Relaxed structures: P-4m2 HgCdTe2(001) [zincblende (100)] on I4/mmm Ca4As2O(001)

2 cells of HgCdTe2(001) on 2 of Ca4As2O(001), with [110] along [1-10]; the film is strained by −1.7% and −1.7% in the plane and +2.5% along its normal. The learned potential PET-MAD placed the film on the substrate, for up to three pairs of terminations. DFT then relaxed up to 6 Å on each side of the interface, with the rest of the substrate held and the rest of the film rigid, and the same atoms of each slab alone.

The interface (12 As, 24 Ca, 8 Cd, 8 Hg, 6 O and 16 Te atoms), relaxed in r2SCAN+rVV10:
74
Lattice="4.5304 4.5304 0 -4.5304 4.5304 0 0 0 60.48" pbc="T T F"
Ca 0.002 0.004 6.645
Ca 0.002 4.535 6.645
As 2.263 2.263 7.051
As 2.263 6.793 7.051
O -0.001 4.529 9.116
O 4.53 4.529 9.116
Ca -0.003 2.265 9.166
Ca -2.268 4.53 9.163
Ca 2.263 4.53 9.163
Ca -0.003 6.795 9.166
As -2.265 2.265 11.264
As 2.265 2.265 11.264
Ca 0 0 11.793
Ca 0 4.53 11.793
Ca -2.265 2.265 14.209
Ca 2.265 2.265 14.209
As 0 0 14.738
As 0 4.53 14.738
O -2.265 2.265 16.84
Ca 0 2.265 16.84
O 2.265 2.265 16.84
Ca -2.265 4.53 16.84
Ca 2.265 4.53 16.84
Ca 0 6.795 16.84
As 0 0 18.943
As 0 4.53 18.943
Ca -2.265 2.265 19.472
Ca 2.265 2.265 19.472
Ca 0 0 21.888
Ca 0 4.53 21.888
As -2.265 2.265 22.417
As 2.265 2.265 22.417
Ca 0.019 2.264 24.541
O 0.002 4.539 24.528
Ca 2.266 4.499 24.512
Ca -2.265 4.56 24.513
Ca -0.035 6.795 24.476
O 0.002 9.05 24.522
As 2.242 2.264 26.573
As 2.252 6.794 26.593
Ca 0.019 4.63 27.116
Ca 0.019 8.957 27.122
Hg -1.334 2.267 29.081
Te 3.775 4.286 30.166
Te -0.757 4.778 30.165
Cd 1.47 4.488 31.84
Cd -3.058 4.566 31.843
Te 1.551 2.263 33.527
Te 1.563 6.792 33.483
Hg -0.708 2.264 35.175
Hg -0.708 6.794 35.175
Te -0.708 4.529 36.862
Te 3.823 4.529 36.862
Cd -2.973 4.529 38.535
Cd 1.558 4.529 38.535
Te 1.558 2.264 40.207
Te 1.558 6.794 40.207
Hg -0.708 2.264 41.894
Hg -0.708 6.794 41.894
Te -0.708 4.529 43.581
Te 3.823 4.529 43.581
Cd -2.973 4.529 45.254
Cd 1.558 4.529 45.254
Te 1.558 2.264 46.927
Te 1.558 6.794 46.927
Hg -0.708 2.264 48.614
Hg -0.708 6.794 48.614
Te -0.705 4.543 50.299
Te 3.825 4.516 50.3
Cd -2.969 4.538 51.972
Cd 1.56 4.537 51.97
Te 1.191 2.27 53.705
Te 1.927 6.802 53.709
Hg -0.707 6.796 53.83

The strained slab of P-4m2 HgCdTe2(001) [zincblende (100)] alone (8 Cd, 8 Hg and 16 Te atoms), relaxed in r2SCAN+rVV10:
32
Lattice="4.5304 4.5304 0 -4.5304 4.5304 0 0 0 38.4" pbc="T T F"
Hg -0.726 2.266 7.265
Te 3.806 4.164 7.38
Te -0.727 4.897 7.393
Cd -2.994 4.523 9.121
Cd 1.543 4.522 9.118
Te 1.526 2.259 10.795
Te 1.551 6.787 10.794
Hg -0.726 2.266 12.48
Hg -0.726 6.796 12.48
Te -0.726 4.531 14.167
Te 3.805 4.531 14.167
Cd -2.991 4.531 15.839
Cd 1.54 4.531 15.839
Te 1.54 2.266 17.512
Te 1.54 6.796 17.512
Hg -0.726 2.266 19.199
Hg -0.726 6.796 19.199
Te -0.726 4.531 20.886
Te 3.805 4.531 20.886
Cd -2.991 4.531 22.559
Cd 1.54 4.531 22.559
Te 1.54 2.266 24.231
Te 1.54 6.796 24.231
Hg -0.726 2.266 25.918
Hg -0.726 6.796 25.918
Te -0.723 4.545 27.603
Te 3.807 4.518 27.604
Cd -2.987 4.54 29.277
Cd 1.542 4.539 29.275
Te 1.173 2.272 31.01
Te 1.909 6.804 31.014
Hg -0.725 6.798 31.135
